Relaxed structures: PtSeTe on BiClTe

In the stack, the two sheets are strained by up to about 3% to share a cell.

The stack (Bi7Cl7Pt9Se9Te16), relaxed in r2SCAN+rVV10:
48
Lattice="11.3691 0 0 5.6845 9.8459 0 0 0 23.9226" pbc="T T F"
Cl 4.874 0.938 7.025
Cl 12.183 2.345 7.028
Cl 8.123 3.753 7.026
Cl 4.06 5.156 7.026
Cl 11.369 6.563 7.025
Cl 7.306 7.97 7.026
Cl 14.618 9.378 7.026
Bi 7.305 1.406 8.62
Bi 3.251 2.816 8.62
Bi 10.557 4.223 8.616
Bi 6.498 5.625 8.624
Bi 13.805 7.033 8.618
Bi 9.747 8.438 8.617
Bi 5.685 9.843 8.615
Te 2.44 0.458 10.361
Te 9.745 1.886 10.357
Te 5.688 3.283 10.378
Te 13.002 4.689 10.371
Te 8.934 6.097 10.376
Te 4.862 7.498 10.369
Te 12.178 8.91 10.377
Te 2.201 1.275 14.183
Te 5.994 1.264 14.164
Te 9.785 1.255 14.187
Te 4.099 4.549 14.163
Te 7.887 4.54 14.164
Te 11.67 4.543 14.172
Te 6.005 7.83 14.176
Te 9.784 7.832 14.163
Te 13.58 7.824 14.165
Pt 0.312 0.169 15.624
Pt 4.1 0.171 15.612
Pt 7.886 0.166 15.615
Pt 2.203 3.458 15.616
Pt 5.992 3.451 15.609
Pt 9.781 3.451 15.617
Pt 4.102 6.735 15.611
Pt 7.893 6.732 15.611
Pt 11.678 6.735 15.608
Se 4.098 2.36 16.944
Se 7.883 2.356 16.945
Se 11.679 2.362 16.948
Se 5.997 5.639 16.943
Se 9.787 5.64 16.943
Se 13.574 5.647 16.943
Se 7.895 8.918 16.946
Se 11.674 8.92 16.943
Se 15.466 8.92 16.946
